Relaxed surfaces of Ba2WO5 (Pnma)

Miller indices refer to the conventional cell with roughly a = 7.4 Å, b = 5.7 Å, c = 11.4 Å. A slab's termination, or an adsorbate's site, needn't be the most stable one. Unless it was free, the lattice is the bulk crystal's, which may come from another functional.

A (101) slab (16 Ba, 40 O and 8 W atoms), relaxed in r2SCAN:
64
Lattice="5.7359 0 0 0 13.7149 0 0 0 27.5014" pbc="T T F"
O 2.889 13.437 8.016
O 5.715 13.437 8.016
Ba 1.434 6.379 8.295
O 4.302 6.544 8.345
Ba 1.434 1.827 9.025
W 4.302 13.533 9.105
O 4.302 1.629 9.412
O 2.879 4.376 9.355
O 5.725 4.376 9.355
O 1.434 8.849 9.384
Ba 1.434 11.653 9.448
Ba 4.302 8.939 9.466
O 4.302 11.602 9.553
W 4.302 5.377 9.844
O 0.049 6.86 10.542
O 2.819 6.86 10.542
O 0.032 13.563 10.748
O 2.836 13.563 10.748
W 1.434 8.19 11.232
O 1.434 1.957 11.673
O 4.302 4.956 11.651
O 0.056 9.293 11.751
O 2.812 9.293 11.751
Ba 1.434 4.613 11.866
Ba 4.302 2.087 12.084
W 1.434 0.091 12.213
Ba 4.302 11.741 12.154
O 1.434 11.917 12.282
O 1.434 7.191 12.86
Ba 4.302 7.368 13.105
O 0.065 0.292 13.438
O 2.803 0.292 13.438
O 2.933 3.724 14.064
O 5.671 3.724 14.064
Ba 1.434 10.363 14.396
O 4.302 10.54 14.641
O 4.302 5.814 15.219
W 4.302 3.925 15.288
Ba 1.434 5.99 15.347
Ba 1.434 1.929 15.417
Ba 4.302 13.118 15.635
O 4.302 2.059 15.829
O 2.924 8.438 15.751
O 5.68 8.438 15.751
O 1.434 12.775 15.85
W 4.302 9.541 16.27
O 2.899 4.168 16.753
O 5.704 4.168 16.753
O 2.917 10.871 16.959
O 5.687 10.871 16.959
W 1.434 12.354 17.658
O 1.434 6.129 17.949
Ba 1.434 8.792 18.035
O 1.434 2.387 18.09
Ba 4.302 6.078 18.054
O 4.302 8.882 18.117
O 0.011 13.355 18.147
O 2.857 13.355 18.147
W 1.434 4.198 18.396
Ba 4.302 2.189 18.476
O 1.434 11.187 19.156
Ba 4.302 11.352 19.207
O 0.021 4.294 19.485
O 2.847 4.294 19.485

A (001) slab (8 Ba, 20 O and 4 W atoms), relaxed in r2SCAN:
32
Lattice="5.7359 0 0 0 7.4217 0 0 0 26.5109" pbc="T T F"
Ba 1.434 7.052 8.091
O 4.302 7.337 8.172
O 2.951 5.044 9.048
O 5.653 5.044 9.048
O 1.434 1.903 9.304
Ba 4.302 2.499 9.401
W 4.302 6.138 9.625
O 0.013 7.386 10.412
O 2.855 7.386 10.412
W 1.434 1.347 11.116
Ba 1.434 5.031 11.361
O 4.302 5.37 11.422
O 0.049 2.427 11.647
O 2.819 2.427 11.647
O 1.434 0.241 12.631
Ba 4.302 0.161 12.85
Ba 4.302 3.872 13.661
O 1.434 3.952 13.88
O 0.049 6.137 14.864
O 2.819 6.137 14.864
O 4.302 1.659 15.089
Ba 1.434 1.321 15.15
W 1.434 5.058 15.395
O 0.013 3.675 16.099
O 2.855 3.675 16.099
W 4.302 2.427 16.885
Ba 4.302 6.21 17.11
O 1.434 5.614 17.207
O 2.951 1.333 17.463
O 5.653 1.333 17.463
O 4.302 3.626 18.339
Ba 1.434 3.341 18.42

A (011) slab (24 Ba, 60 O and 12 W atoms), relaxed in r2SCAN:
96
Lattice="7.4217 0 0 0 12.8809 0 0 0 31.2074" pbc="T T F"
O 2.652 5.586 7.862
Ba 3.918 3.533 8.293
Ba 0.502 10.076 8.346
O 7.408 12.545 8.276
O 0.799 7.454 8.402
O 2.194 1.587 8.598
O 2.383 11.616 9.018
W 2.099 6.549 9.296
W 1.325 0.273 9.466
Ba 5.131 0.011 9.609
O 5.515 10.143 9.745
Ba 5.921 6.952 9.843
O 5.982 4.263 9.864
O 3.172 7.882 9.861
O 3.48 5.167 10.343
O 7.396 1.221 10.372
O 4.107 2.495 10.626
O 0.963 5.964 10.587
O 0.223 11.393 10.774
O 0.109 8.779 11.013
O 2.291 0.273 11.123
Ba 1.276 3.443 11.213
Ba 2.708 10.313 11.33
W 5.008 3.946 11.396
W 6.322 10.165 11.401
O 5.26 11.717 12.048
O 5.571 5.641 12.172
O 5.095 8.96 12.218
O 6.18 2.952 12.36
Ba 3.347 6.724 12.754
Ba 0.136 0.257 12.854
O 3.646 3.885 12.877
Ba 3.864 1.05 13.125
O 7.266 10.267 13.264
Ba 7.183 7.446 13.352
O 1.228 4.993 13.579
O 2.315 11.487 13.707
O 1.656 2.283 13.811
O 2.005 8.754 13.899
W 2.327 3.907 14.59
W 1.288 10.357 14.711
Ba 4.992 10.534 14.734
Ba 6.053 4.148 14.755
O 6.108 1.44 15.033
O 4.993 7.841 15.125
O 3.437 5.306 15.161
O 3.714 2.693 15.469
O 0.187 11.658 15.464
O 3.897 0 15.744
O 0.004 8.966 15.739
O 7.148 6.353 16.047
O 1.282 3.817 16.082
O 2.397 10.219 16.175
Ba 1.281 1.124 16.473
W 4.999 1.301 16.497
Ba 2.343 7.51 16.452
W 6.038 7.752 16.618
O 5.716 2.905 17.309
O 5.367 9.375 17.396
O 6.026 0.172 17.5
O 4.938 6.665 17.629
O 3.555 1.391 17.943
Ba 3.472 4.213 17.855
Ba 0.153 10.609 18.082
O 7.356 7.774 18.33
Ba 3.847 11.402 18.354
Ba 7.058 4.935 18.453
O 2.469 8.706 18.847
O 1.384 2.698 18.989
O 1.86 6.018 19.036
O 1.549 12.822 19.159
W 2.611 1.493 19.807
W 1.297 7.712 19.811
Ba 6.419 1.345 19.878
Ba 4.986 8.215 19.995
O 6.002 11.386 20.084
O 3.82 2.879 20.195
O 3.934 0.265 20.433
O 4.674 5.695 20.621
O 0.397 9.163 20.581
O 3.685 10.437 20.836
O 7.191 6.491 20.865
O 6.883 3.777 21.346
O 2.272 7.395 21.344
Ba 2.21 4.706 21.365
O 1.804 1.515 21.463
Ba 1.42 11.648 21.598
W 5.036 11.385 21.742
W 5.81 5.11 21.911
O 6.094 0.042 22.189
O 5.905 10.071 22.609
O 4.51 4.204 22.806
Ba 4.213 1.583 22.861
Ba 0.207 8.125 22.914
O 3.697 11.995 22.931
O 6.363 6.072 23.345

A (010) slab (16 Ba, 40 O and 8 W atoms), relaxed in r2SCAN:
64
Lattice="7.4217 0 0 0 11.5333 0 0 0 27.2718" pbc="T T F"
O 4.964 10.256 7.972
O 0.583 6.664 8.155
O 0.075 0.149 8.405
O 3.159 7.509 8.504
Ba 5.714 7.271 9.24
Ba 2.225 10.299 9.158
W 6.035 10.833 9.246
O 1.753 4.57 9.277
W 1.935 6.434 9.279
Ba 0.059 2.451 9.504
Ba 3.861 3.202 9.522
O 5.289 1.063 9.611
O 7.181 9.364 9.556
O 5.949 4.553 10.536
O 2.282 1.237 10.638
O 3.613 5.887 10.612
O 1.25 7.221 10.747
O 4.924 10.106 10.697
O 7.29 0.023 11.137
O 3.88 3.555 12.017
W 4.959 5.121 12.032
O 5.713 6.888 12.027
W 1.309 0.746 12.125
Ba 4.932 0.821 12.246
O 0.306 2.341 12.241
O 2.049 10.495 12.239
Ba 1.319 4.864 12.265
Ba 3.485 8.267 12.302
Ba 7.173 9.121 12.281
O 6.092 4.501 13.344
O 3.676 5.814 13.419
O 2.439 1.309 13.513
O 1.272 7.075 13.759
O 0.035 0.047 13.852
O 5.04 10.268 13.928
Ba 0.226 2.501 14.97
Ba 3.96 3.355 14.991
O 1.662 4.728 15.033
Ba 6.2 6.588 15.026
O 3.405 8.108 15.03
Ba 2.392 10.631 15.007
W 2.402 6.513 15.147
O 5.42 1.122 15.244
W 6.174 10.888 15.24
O 7.253 9.322 15.255
O 3.843 5.79 16.135
O 2.461 1.455 16.525
O 6.208 4.34 16.575
O 1.429 7.004 16.634
O 0.097 0.12 16.66
O 5.183 10.319 16.736
O 3.952 3.598 17.715
O 5.844 6.83 17.66
Ba 7.272 8.969 17.75
Ba 3.652 8.218 17.767
W 1.776 0.668 17.993
Ba 5.418 1.504 18.032
W 5.097 5.067 18.026
O 1.957 10.337 17.995
Ba 1.485 4.532 18.114
O 0.552 1.743 18.768
O 3.636 5.916 18.867
O 3.128 0.897 19.117
O 6.168 4.49 19.3

A (111) slab (24 Ba, 60 O and 12 W atoms), relaxed in r2SCAN with the first 38 atoms held:
96
Lattice="9.3799 0 0 3.5076 12.3941 0 0 0 28.4697" pbc="T T F"
O 0 0 12.123
Ba 1.005 2.68 12.065
O 6.444 6.197 12.123
Ba 6.28 11.369 12.075
Ba 6.607 1.025 12.171
Ba 11.882 9.714 12.182
O 9.2 10.857 12.431
O 5.723 3.648 12.469
Ba 9.217 6.98 12.787
O 8.305 4.416 13.049
O 2.756 7.112 13.396
O 2.198 4.433 13.746
W 6.612 4.781 13.653
O 1.861 0.672 14.014
Ba 5.439 8.118 13.992
O 4.245 10.547 13.957
O 8.659 1.629 14.113
O 4.69 5.366 14.235
O 11.134 11.563 14.235
W 3.676 12.388 14.208
W 9.211 10.738 14.261
O 10.101 9.103 14.356
O 5.135 0.185 14.513
Ba 3.941 2.614 14.478
O 7.518 10.06 14.455
O 7.181 6.299 14.724
W 2.768 5.952 14.816
O 6.624 3.62 15.073
O 10.455 6.316 15.421
Ba 9.543 3.752 15.683
O 3.657 7.084 16
O 3.688 12.27 16.039
Ba 6.877 1.018 16.288
O 2.936 4.535 16.346
Ba 2.773 9.707 16.298
O 9.38 10.732 16.346
Ba 8.375 8.053 16.405
Ba 6.607 11.757 16.395
O 9.345 0.189 8.19
Ba 0.837 2.809 8.227
O 10.106 7.789 8.219
Ba 5.736 11.26 8.177
O 9.079 5.082 8.336
O 3.291 2.302 8.363
O 2.379 5.736 8.862
Ba 3.47 8.059 8.871
O 6.34 8.914 9.174
W 10.083 6.285 9.308
O 5.471 6.295 9.605
O 7.709 12.056 9.616
W 3.901 1.459 9.833
O 5.571 2.073 9.811
Ba 9.063 9.604 9.809
W 9.154 0.041 10.011
O 1.796 0.862 10.001
O 8.138 6.983 10.111
O 4.232 10.79 10.069
Ba 7.211 4.372 10.193
O 11.044 11.657 10.182
O 8.665 1.869 10.258
W 6.363 7.668 10.558
O 10.834 7.738 10.651
O 10.097 5.125 10.85
O 4.661 8.13 11.28
Ba 3.626 5.511 11.479
O 3.589 1.896 11.586
O 7.206 8.814 11.799
O 2.04 2.025 16.63
O 5.603 9.32 16.693
Ba 5.604 5.416 16.955
O 4.666 2.542 17.174
O 8.312 5.401 17.538
W 3.018 3.045 17.856
O 10.174 8.811 18.192
O 11.27 11.405 18.203
O 8.049 2.701 18.324
O 7.766 9.996 18.308
O 1.094 3.736 18.422
Ba 2.283 6.505 18.38
O 6.56 7.523 18.406
Ba 0.408 0.74 18.528
W 9.608 10.644 18.491
O 5.344 0.033 18.57
W 5.569 9.119 18.569
O 3.908 8.516 18.747
O 5.297 11.06 18.656
O 3.844 4.403 18.876
W 8.743 4.441 18.975
O 2.953 1.815 19.218
Ba 5.741 2.481 19.621
O 9.67 5.688 19.953
O 7.337 4.436 20.12
Ba 8.317 7.953 20.246
O 9.467 10.427 20.302
Ba 7.066 11.64 20.326
O 6.179 9.278 20.374

A (210) slab (32 Ba, 80 O and 16 W atoms), relaxed in r2SCAN with the first 50 atoms held:
128
Lattice="11.5333 0 0 0 13.6632 0 0 0 29.1101" pbc="T T F"
O 3.522 3.112 12.384
O 2.245 9.944 12.384
O 10.215 1.253 12.509
O 7.085 8.085 12.509
W 6.524 6.345 12.667
Ba 10.562 6.342 12.672
Ba 6.738 13.173 12.672
W 10.776 13.177 12.667
O 5.767 4.424 12.997
O 0 11.255 12.997
Ba 0.972 2.506 13.322
W 5.009 2.502 13.328
W 0.758 9.334 13.328
Ba 4.795 9.337 13.322
O 4.449 0.763 13.485
O 1.318 7.594 13.485
O 8.012 5.735 13.611
O 9.288 12.566 13.611
O 6.814 2.111 13.932
Ba 3.294 5.54 13.912
O 10.486 8.943 13.932
Ba 2.472 12.371 13.912
O 10.215 3.761 14.131
O 7.085 10.592 14.131
O 0 0 14.555
O 5.767 6.832 14.555
O 4.449 3.071 14.979
O 1.318 9.903 14.979
Ba 9.061 1.292 15.198
O 1.047 4.72 15.179
Ba 8.239 8.124 15.198
O 4.72 11.552 15.179
O 2.245 1.097 15.5
O 3.522 7.928 15.5
O 10.215 6.069 15.625
O 7.085 12.901 15.625
Ba 6.738 4.326 15.788
W 10.776 4.33 15.783
W 6.524 11.161 15.783
Ba 10.562 11.158 15.788
O 0 2.408 16.113
O 5.767 9.24 16.113
W 0.758 0.486 16.443
Ba 4.795 0.49 16.438
Ba 0.972 7.321 16.438
W 5.009 7.318 16.443
O 4.449 5.579 16.601
O 1.318 12.41 16.601
O 9.288 3.719 16.726
O 8.012 10.551 16.726
O 7.416 0.794 8.003
O 9.642 7.712 8.066
O 11.412 3.99 8.598
Ba 9.281 5.259 8.907
O 0.722 8.883 8.939
O 5 2.002 8.969
Ba 8.343 12.242 9.083
W 6.711 1.558 9.446
O 7.493 3.193 9.413
O 2.377 5.164 9.461
W 10.591 8.297 9.47
O 9.885 10.055 9.516
O 3.353 12.003 9.573
Ba 6.943 8.303 9.806
Ba 10.499 1.731 9.853
O 11.421 6.514 9.903
O 5.75 13.067 9.891
W 0.839 4.45 10.139
O 4.567 9.606 10.052
Ba 4.766 4.336 10.333
Ba 0.907 11.109 10.29
W 4.9 11.4 10.319
O 1.33 2.702 10.45
O 6.816 10.799 10.428
O 7.969 0.762 10.622
Ba 3.365 0.883 10.634
Ba 2.279 7.602 10.624
O 9.254 7.766 10.746
O 10.449 4.068 10.946
O 7.035 5.799 10.974
O 10.253 12.662 10.964
O 5.781 2.057 11.448
O 0.009 8.936 11.499
O 1.212 5.075 11.879
O 4.728 6.757 12.023
O 1.042 13.584 12.037
Ba 8.245 3.358 12.146
Ba 9.095 10.115 12.111
O 4.582 11.702 12.051
Ba 2.478 3.473 16.964
Ba 3.328 10.38 16.999
O 10.494 0.074 17.087
O 6.808 6.911 17.074
O 10.348 8.793 17.059
O 6.978 1.756 17.231
O 5.776 11.558 17.611
O 0.014 4.775 17.662
O 1.268 1.033 18.136
O 4.487 7.833 18.146
O 4.682 2.764 18.164
O 3.487 12.729 18.364
Ba 9.131 5.949 18.476
O 2.203 6.069 18.488
Ba 8.046 12.893 18.486
O 7.097 4.13 18.66
O 1.049 9.696 18.682
Ba 10.533 2.496 18.778
W 10.667 9.095 18.791
Ba 6.674 9.386 18.82
W 6.606 2.381 18.971
O 10.333 10.888 19.058
O 5.655 0.317 19.207
O 11.517 7.428 19.219
Ba 4.733 5.1 19.257
Ba 1.176 12.192 19.305
O 9.12 8.492 19.537
O 8.144 1.667 19.65
O 4.118 10.44 19.594
W 4.824 12.198 19.64
O 1.727 3.639 19.697
W 0.944 5.274 19.664
Ba 2.576 8.253 20.027
O 10.766 4.83 20.141
Ba 3.515 1.573 20.203
O 6.489 11.612 20.171
O 5.645 2.841 20.512
O 3.875 12.783 21.044
O 1.649 6.037 21.107

A (211) slab (32 Ba, 80 O and 16 W atoms), relaxed in r2SCAN with the first 46 atoms held:
128
Lattice="12.8809 0 0 -5.1084 12.6723 0 0 0 27.9621" pbc="T T F"
O 1.154 3.461 11.788
Ba 9.293 2.12 12.239
O 6.37 6.092 12.35
W 6.48 4.261 12.356
Ba 4.118 10.671 12.417
O 6.44 2.173 12.477
Ba 3.655 6.348 12.537
Ba 0.298 8.266 12.501
O -2.554 8.509 12.477
Ba 7.475 8.753 12.453
W 6.401 0.085 12.598
O 1.403 10.927 12.605
Ba 3.588 2.227 12.716
O 11.727 0.886 13.166
O -0.071 5.456 13.23
O 1.576 0.532 13.352
Ba 10.095 5.715 13.414
W 7.733 12.132 13.465
O 8.016 0.315 13.652
O 7.812 4.14 13.655
O 5.04 8.26 13.916
O 5.287 0.25 14.046
O 5.163 4.255 13.981
O -1.183 10.245 13.974
O -3.831 10.591 13.981
O 6.401 10.937 13.988
O 2.515 4.37 14.307
O 2.31 8.194 14.31
Ba 0.231 2.795 14.548
W -2.514 9.05 14.498
O 8.751 7.977 14.61
O 10.397 3.053 14.732
O -1.401 7.623 14.796
Ba 6.738 6.283 15.246
Ba 6.672 2.161 15.425
W 3.926 8.424 15.364
O 3.816 10.255 15.357
O 0 0 15.485
Ba 10.029 0.243 15.461
O 3.886 6.336 15.485
Ba 1.101 10.511 15.545
Ba -2.256 12.429 15.509
O 3.957 2.417 15.613
W 3.846 4.248 15.606
Ba 1.034 6.39 15.723
O 9.173 5.049 16.174
O 1.232 0.583 7.996
O 5.359 12.628 8.024
O 3.778 2.179 8.237
O 5.251 8.608 8.251
O 7.568 0.08 8.396
O 2.321 8.665 8.422
W 2.81 0.746 8.762
Ba 0.25 7.099 8.817
O -2.433 7.193 8.751
O -1.372 11.908 8.764
Ba 6.645 10.584 9.113
W 9.21 0.113 9.252
O 9.202 1.98 9.477
O -0.037 4.5 9.497
Ba 10.084 4.596 9.488
W 3.828 8.601 9.467
O 3.899 10.714 9.492
Ba 2.794 4.369 9.552
O 3.954 6.711 9.625
Ba 1.192 10.852 9.592
Ba 6.354 1.994 9.652
Ba 6.532 6.691 9.672
O 9.049 9.256 10.101
O -0.997 8.973 10.29
W -2.623 7.937 10.406
O 2.343 1.118 10.451
Ba -0.345 1.454 10.514
O 5.529 8.786 10.76
O 5.249 12.594 10.755
O 7.546 4.124 10.855
O 7.637 0.174 11.034
O 1.393 6.097 11.015
O -1.273 6.42 11.038
O 8.986 6.678 10.982
O 2.845 8.761 11.075
O 4.842 4.059 11.25
O 5 0.24 11.325
W 0.019 4.871 11.478
O 11.294 3.78 11.585
Ba -2.271 11.193 11.637
O 7.887 11.604 11.7
O -2.609 9.665 16.218
O -0.968 4.673 16.34
W 10.274 3.64 16.482
O 5.312 8.286 16.633
Ba 7.548 9.909 16.573
O 5.46 4.381 16.698
O 2.231 12.598 16.714
O 11.597 2.042 16.914
O 1.352 1.852 16.954
O 8.931 2.38 16.954
O 2.634 8.372 16.951
O 2.765 4.4 17.102
O -0.052 8.75 17.235
Ba -2.478 7.029 17.423
W 0.046 0.602 17.53
O 6.221 12.191 17.703
O 7.883 6.71 17.782
O -3.824 11.965 17.813
O -0.482 12.45 17.875
Ba 3.669 2.081 18.274
W 1.445 12.558 18.317
O 10.41 3.989 18.449
Ba 4.073 6.575 18.372
Ba 0.175 3.935 18.474
O 0.975 6.527 18.511
Ba 4.133 10.231 18.504
O 1.32 10.685 18.493
O 6.182 1.711 18.623
Ba 7.488 4.311 18.562
W 1.032 8.343 18.705
O 8.873 8.831 18.659
Ba -1.91 10.302 18.82
O -0.092 1.336 19.201
Ba 10.103 1.46 19.173
W 7.465 7.69 19.405
O 6.203 8.996 19.399
O 2.892 12.582 19.444
O 6.238 6.224 19.614
O 2.63 8.487 19.589
O -0.195 8.636 19.939
O 8.349 7.368 20.87

A (111) slab (24 Ba, 60 O and 12 W atoms), relaxed in r2SCAN with the first 38 atoms held:
96
Lattice="9.3799 0 0 3.5076 12.3941 0 0 0 28.5865" pbc="T T F"
Ba 6.28 0.637 12.134
Ba 4.513 4.342 12.123
O 3.508 1.662 12.182
Ba 10.115 2.687 12.23
O 9.951 7.859 12.182
Ba 6.01 11.376 12.24
O 9.2 0.124 12.49
O 9.23 5.31 12.528
Ba 3.344 8.642 12.845
O 2.433 6.078 13.108
O 6.263 8.774 13.455
W 10.12 6.443 13.712
O 5.706 6.095 13.805
O 7.753 12.209 14.015
O 5.369 2.334 14.073
Ba 8.946 9.78 14.051
O 2.787 3.291 14.172
W 9.211 0.006 14.32
O 1.754 0.831 14.293
W 3.676 1.656 14.267
O 8.197 7.028 14.293
O 4.228 10.765 14.415
Ba 7.449 4.276 14.536
O 11.026 11.722 14.514
O 8.642 1.847 14.571
O 10.689 7.961 14.782
W 6.275 7.613 14.875
O 10.132 5.282 15.132
O 4.582 7.978 15.479
Ba 3.671 5.414 15.741
O 3.688 1.537 16.097
O 7.165 8.746 16.059
Ba 1.005 2.68 16.346
O 0 0 16.405
O 6.444 6.197 16.405
Ba 6.28 11.369 16.357
Ba 6.607 1.025 16.453
Ba 11.882 9.714 16.463
Ba 8.011 6.201 7.966
Ba 4.12 4.19 8.104
O 4.181 9.482 8.208
O 3.38 1.733 8.268
O 6.572 4.192 8.314
O 3.458 6.727 8.444
O 6.132 7.695 8.882
Ba 7.037 10.348 8.949
O 9.741 10.239 9.058
W 4.37 8.058 9.357
O 9.132 7.599 9.626
O 8.7 4.363 9.693
Ba 12.395 11.324 9.705
O 7.862 1.635 9.774
W 7.194 3.278 9.881
O 5.295 2.78 10.042
W 3.301 1.589 10.051
O 1.72 0.73 10.228
O 11.68 8.581 10.161
O 4.373 0.107 10.281
O 2.722 3.429 10.316
Ba 11.008 6.001 10.426
W 9.872 9.205 10.525
O 4.851 9.556 10.659
O 4.434 6.915 10.927
O 8.108 9.592 11.153
Ba 7.189 7.13 11.564
O 7.091 3.628 11.684
O 10.613 10.485 11.683
O 9.311 10.606 16.708
O 5.695 3.68 16.902
Ba 9.102 7.131 16.988
O 8.268 4.5 17.519
O 2.34 6.766 17.518
W 6.546 4.896 18.056
O 8.619 1.735 18.192
Ba 5.454 8.191 18.228
O 1.784 0.875 18.259
O 4.29 10.63 18.32
O 4.532 5.542 18.441
O 11.195 11.565 18.432
O 5.069 0.021 18.545
W 0.121 0.089 18.507
O 10.304 8.985 18.594
W 9.207 10.692 18.601
Ba 4.165 2.36 18.795
O 7.645 9.719 18.761
O 2.344 4.145 19.016
O 7.153 6.474 19.006
W 2.681 6.015 19.1
O 6.512 3.826 19.511
Ba 9.173 3.536 19.814
O 10.374 6.132 19.884
O 3.449 7.279 20.158
O 0.083 0.105 20.303
Ba 12.006 10.006 20.398
Ba 8.742 8.041 20.454
O 9.556 10.522 20.479
